Relaxed structures: Fm-3m NaCl(100) on P-421m BaTe3(100)

9 cells of NaCl(100) on 4 of BaTe3(100), with [01-3] along [001]; the film is strained by +3.7% and −1.9% in the plane and −0.1% along its normal. The learned potential PET-MAD placed the film on the substrate, for up to three pairs of terminations. DFT then relaxed up to 6 Å on each side of the interface, with the rest of the substrate held and the rest of the film rigid, and the same atoms of each slab alone.

The interface (24 Ba, 63 Cl, 63 Na and 72 Te atoms), relaxed in r2SCAN+rVV10:
222
Lattice="-8.8528 0 0 -4.4264 -15.9417 0 0 0 56" pbc="T T F"
Te -11.101 -13.96 6.566
Te -6.675 -13.96 6.566
Te -6.675 -5.989 6.566
Te -2.248 -5.989 6.566
Te -9.348 -15.602 8.004
Te -4.922 -15.602 8.004
Te -9.348 -7.631 8.004
Te -4.922 -7.631 8.004
Ba -8.849 -11.967 8.566
Ba -4.422 -11.967 8.566
Ba -8.849 -3.997 8.566
Ba -4.422 -3.997 8.566
Te -11.026 -9.369 9.626
Te -6.599 -9.369 9.626
Te -6.599 -1.398 9.626
Te -2.173 -1.398 9.626
Te -11.057 -13.584 10.692
Te -6.63 -13.584 10.692
Te -6.63 -5.613 10.692
Te -2.204 -5.613 10.692
Te -8.316 -11.956 12.241
Te -3.889 -11.956 12.241
Ba -8.853 -7.971 12.241
Ba -4.426 -7.971 12.241
Te -8.316 -3.985 12.241
Te -3.889 -3.985 12.241
Ba -4.426 0 12.241
Ba 0 0 12.241
Te -11.082 -10.356 13.842
Te -6.655 -10.356 13.842
Te -6.655 -2.385 13.842
Te -2.229 -2.385 13.842
Te -11.05 -14.341 14.626
Te -6.624 -14.341 14.626
Te -6.624 -6.37 14.626
Te -2.197 -6.37 14.626
Ba -8.853 -11.956 16.227
Ba -4.426 -11.956 16.227
Te -9.39 -7.971 16.227
Te -4.964 -7.971 16.227
Ba -8.853 -3.985 16.227
Ba -4.426 -3.985 16.227
Te -4.964 0 16.227
Te -0.537 0 16.227
Te -11.05 -9.572 17.828
Te -6.624 -9.572 17.828
Te -6.624 -1.601 17.828
Te -2.197 -1.601 17.828
Te -11.082 -13.557 18.612
Te -6.655 -13.557 18.612
Te -6.655 -5.586 18.612
Te -2.229 -5.586 18.612
Te -8.316 -11.956 20.212
Te -3.889 -11.956 20.212
Ba -8.853 -7.971 20.212
Ba -4.426 -7.971 20.212
Te -8.316 -3.985 20.212
Te -3.889 -3.985 20.212
Ba -4.426 0 20.212
Ba 0 0 20.212
Te -11.082 -10.356 21.813
Te -6.655 -10.356 21.813
Te -6.655 -2.385 21.813
Te -2.229 -2.385 21.813
Te -11.05 -14.341 22.597
Te -6.624 -14.341 22.597
Te -6.624 -6.37 22.597
Te -2.197 -6.37 22.597
Ba -8.853 -11.956 24.198
Ba -4.426 -11.956 24.198
Te -9.39 -7.971 24.198
Te -4.964 -7.971 24.198
Ba -8.853 -3.985 24.198
Ba -4.426 -3.985 24.198
Te -4.964 0 24.198
Te -0.537 0 24.198
Te -11.074 -9.589 25.735
Te -6.638 -9.589 25.744
Te -6.634 -1.62 25.743
Te -2.223 -1.615 25.741
Te -11.125 -13.39 26.767
Te -6.672 -13.391 26.76
Te -6.682 -5.428 26.757
Te -2.263 -5.407 26.773
Ba -8.868 -7.993 27.873
Ba -4.421 -7.995 27.916
Ba -8.857 -0.043 27.882
Ba -4.425 -0.005 27.916
Te -8.372 -11.698 28.327
Te -3.978 -11.683 28.334
Te -8.369 -3.732 28.333
Te -3.971 -3.703 28.341
Te -11.029 -10.077 29.741
Te -6.619 -2.076 29.74
Te -6.633 -10.065 29.777
Te -2.184 -2.126 29.801
Cl -10.542 -15.471 32.591
Cl -7.136 -13.772 32.608
Cl -2.198 -6.649 32.556
Cl -5.614 -8.348 32.694
Cl -7.635 -4.91 32.714
Na -1.481 -3.947 32.709
Na -9.836 -12.791 32.76
Cl -3.705 -11.988 32.801
Na -6.39 -11.101 32.79
Na -2.948 -9.331 32.813
Na -4.913 -5.715 32.82
Cl -0.681 -1.253 32.809
Na -3.428 -0.49 32.809
Na -4.416 -14.578 32.862
Cl -9.074 -10.153 32.87
Na -8.347 -7.532 32.865
Cl -4.201 -3.117 32.871
Na -6.883 -2.251 32.858
Na -10.568 -15.494 35.49
Na -7.128 -13.726 35.483
Cl -9.825 -12.854 35.532
Na -3.675 -11.95 35.544
Cl -6.385 -11.074 35.543
Na -5.654 -8.415 35.521
Na -2.209 -6.632 35.475
Na -7.617 -4.865 35.514
Cl -1.463 -3.991 35.516
Cl -3.448 -0.428 35.549
Cl -4.421 -14.61 35.571
Na -9.095 -10.187 35.574
Cl -2.956 -9.279 35.551
Cl -8.361 -7.517 35.571
Cl -4.911 -5.769 35.556
Na -4.169 -3.103 35.571
Cl -6.886 -2.201 35.57
Na -0.741 -1.329 35.556
Cl -10.572 -15.496 38.319
Na -4.425 -14.61 38.319
Cl -7.129 -13.724 38.319
Na -9.835 -12.839 38.319
Cl -3.687 -11.953 38.319
Na -6.392 -11.067 38.319
Cl -9.097 -10.182 38.319
Na -2.949 -9.296 38.319
Cl -5.654 -8.41 38.319
Na -8.359 -7.525 38.319
Cl -2.211 -6.639 38.319
Na -4.916 -5.753 38.319
Cl -7.621 -4.868 38.319
Na -1.474 -3.982 38.319
Cl -4.179 -3.096 38.319
Na -6.884 -2.211 38.319
Cl -0.736 -1.325 38.319
Na -3.441 -0.44 38.319
Na -10.572 -15.496 41.091
Cl -4.425 -14.61 41.091
Na -7.129 -13.724 41.091
Cl -9.835 -12.839 41.091
Na -3.687 -11.953 41.091
Cl -6.392 -11.067 41.091
Na -9.097 -10.182 41.091
Cl -2.949 -9.296 41.091
Na -5.654 -8.41 41.091
Cl -8.359 -7.525 41.091
Na -2.211 -6.639 41.091
Cl -4.916 -5.753 41.091
Na -7.621 -4.868 41.091
Cl -1.474 -3.982 41.091
Na -4.179 -3.096 41.091
Cl -6.884 -2.211 41.091
Na -0.736 -1.325 41.091
Cl -3.441 -0.44 41.091
Cl -10.572 -15.496 43.862
Na -4.425 -14.61 43.862
Cl -7.129 -13.724 43.862
Na -9.835 -12.839 43.862
Cl -3.687 -11.953 43.862
Na -6.392 -11.067 43.862
Cl -9.097 -10.182 43.862
Na -2.949 -9.296 43.862
Cl -5.654 -8.41 43.862
Na -8.359 -7.525 43.862
Cl -2.211 -6.639 43.862
Na -4.916 -5.753 43.862
Cl -7.621 -4.868 43.862
Na -1.474 -3.982 43.862
Cl -4.179 -3.096 43.862
Na -6.884 -2.211 43.862
Cl -0.736 -1.325 43.862
Na -3.441 -0.44 43.862
Cl -4.426 -14.611 46.622
Cl -9.836 -12.839 46.622
Cl -6.393 -11.068 46.622
Cl -2.95 -9.297 46.622
Cl -8.36 -7.525 46.622
Cl -4.917 -5.754 46.622
Cl -1.475 -3.983 46.622
Cl -6.885 -2.212 46.622
Cl -3.442 -0.44 46.622
Na -10.561 -15.503 46.652
Na -7.118 -13.732 46.652
Na -3.675 -11.96 46.652
Na -9.085 -10.189 46.652
Na -5.643 -8.418 46.652
Na -2.2 -6.646 46.652
Na -7.61 -4.875 46.652
Na -4.167 -3.104 46.652
Na -0.724 -1.333 46.652
Na -4.423 -14.612 49.352
Na -9.833 -12.841 49.352
Na -6.39 -11.069 49.352
Na -2.947 -9.298 49.352
Na -8.357 -7.527 49.352
Na -4.915 -5.755 49.352
Na -1.472 -3.984 49.352
Na -6.882 -2.213 49.352
Na -3.439 -0.441 49.352
Cl -10.572 -15.496 49.456
Cl -7.129 -13.724 49.456
Cl -3.687 -11.953 49.456
Cl -9.097 -10.182 49.456
Cl -5.654 -8.41 49.456
Cl -2.211 -6.639 49.456
Cl -7.621 -4.868 49.456
Cl -4.178 -3.096 49.456
Cl -0.736 -1.325 49.456

The strained slab of Fm-3m NaCl(100) alone (63 Cl and 63 Na atoms), relaxed in r2SCAN+rVV10:
126
Lattice="-8.8528 0 0 -4.4264 -15.9417 0 0 0 30.24" pbc="T T F"
Cl -10.572 -15.5 6.758
Cl -7.128 -13.729 6.758
Cl -3.688 -11.957 6.76
Cl -9.1 -10.185 6.756
Cl -5.653 -8.416 6.755
Cl -2.211 -6.643 6.757
Cl -7.622 -4.872 6.755
Cl -4.175 -3.101 6.759
Cl -0.732 -1.331 6.759
Na -4.421 -14.613 6.862
Na -9.832 -12.843 6.867
Na -6.387 -11.07 6.863
Na -2.934 -9.302 6.864
Na -8.355 -7.526 6.864
Na -4.913 -5.76 6.86
Na -1.476 -3.985 6.867
Na -6.879 -2.217 6.863
Na -3.434 -0.443 6.866
Na -7.621 -4.869 9.55
Na -10.576 -15.504 9.551
Cl -4.431 -14.614 9.59
Na -7.131 -13.728 9.552
Cl -9.842 -12.843 9.589
Na -3.691 -11.96 9.554
Cl -6.4 -11.071 9.586
Na -9.102 -10.185 9.553
Cl -2.953 -9.299 9.587
Na -5.656 -8.415 9.55
Cl -8.365 -7.527 9.586
Na -2.214 -6.642 9.552
Cl -4.922 -5.758 9.585
Cl -1.48 -3.985 9.587
Na -4.183 -3.102 9.553
Cl -6.888 -2.217 9.587
Na -0.739 -1.327 9.552
Cl -3.444 -0.445 9.588
Cl -10.581 -15.497 12.348
Na -4.433 -14.612 12.348
Cl -7.138 -13.726 12.348
Na -9.843 -12.84 12.348
Cl -3.695 -11.955 12.348
Na -6.4 -11.069 12.348
Cl -9.105 -10.183 12.348
Na -2.957 -9.298 12.348
Cl -5.662 -8.412 12.348
Na -8.367 -7.526 12.348
Cl -2.22 -6.641 12.348
Na -4.925 -5.755 12.348
Cl -7.63 -4.869 12.348
Na -1.482 -3.984 12.348
Cl -4.187 -3.098 12.348
Na -6.892 -2.212 12.348
Cl -0.744 -1.327 12.348
Na -3.449 -0.441 12.348
Na -10.581 -15.497 15.119
Cl -4.433 -14.612 15.119
Na -7.138 -13.726 15.119
Cl -9.843 -12.84 15.119
Na -3.695 -11.955 15.119
Cl -6.4 -11.069 15.119
Na -9.105 -10.183 15.119
Cl -2.957 -9.298 15.119
Na -5.662 -8.412 15.119
Cl -8.367 -7.526 15.119
Na -2.22 -6.641 15.119
Cl -4.925 -5.755 15.119
Na -7.63 -4.869 15.119
Cl -1.482 -3.984 15.119
Na -4.187 -3.098 15.119
Cl -6.892 -2.212 15.119
Na -0.744 -1.327 15.119
Cl -3.449 -0.441 15.119
Cl -10.581 -15.497 17.891
Na -4.433 -14.612 17.891
Cl -7.138 -13.726 17.891
Na -9.843 -12.84 17.891
Cl -3.695 -11.955 17.891
Na -6.4 -11.069 17.891
Cl -9.105 -10.183 17.891
Na -2.957 -9.298 17.891
Cl -5.662 -8.412 17.891
Na -8.367 -7.526 17.891
Cl -2.22 -6.641 17.891
Na -4.925 -5.755 17.891
Cl -7.63 -4.869 17.891
Na -1.482 -3.984 17.891
Cl -4.187 -3.098 17.891
Na -6.892 -2.212 17.891
Cl -0.744 -1.327 17.891
Na -3.449 -0.441 17.891
Na -10.569 -15.505 20.681
Cl -4.434 -14.612 20.651
Na -7.126 -13.733 20.681
Cl -9.844 -12.841 20.651
Na -3.684 -11.962 20.681
Cl -6.401 -11.07 20.651
Na -9.094 -10.191 20.681
Cl -2.958 -9.298 20.651
Na -5.651 -8.419 20.681
Cl -8.368 -7.527 20.651
Na -2.208 -6.648 20.681
Cl -4.926 -5.756 20.651
Na -7.618 -4.877 20.681
Cl -1.483 -3.985 20.651
Na -4.175 -3.105 20.681
Cl -6.893 -2.213 20.651
Na -0.733 -1.334 20.681
Cl -3.45 -0.442 20.651
Na -4.431 -14.613 23.381
Na -9.841 -12.842 23.381
Na -6.399 -11.071 23.381
Na -2.956 -9.299 23.381
Na -8.366 -7.528 23.381
Na -4.923 -5.757 23.381
Na -1.48 -3.986 23.381
Na -6.89 -2.214 23.381
Na -3.448 -0.443 23.381
Cl -10.58 -15.497 23.485
Cl -7.138 -13.726 23.485
Cl -3.695 -11.955 23.485
Cl -9.105 -10.183 23.485
Cl -5.662 -8.412 23.485
Cl -2.219 -6.641 23.485
Cl -7.629 -4.869 23.485
Cl -4.187 -3.098 23.485
Cl -0.744 -1.327 23.485
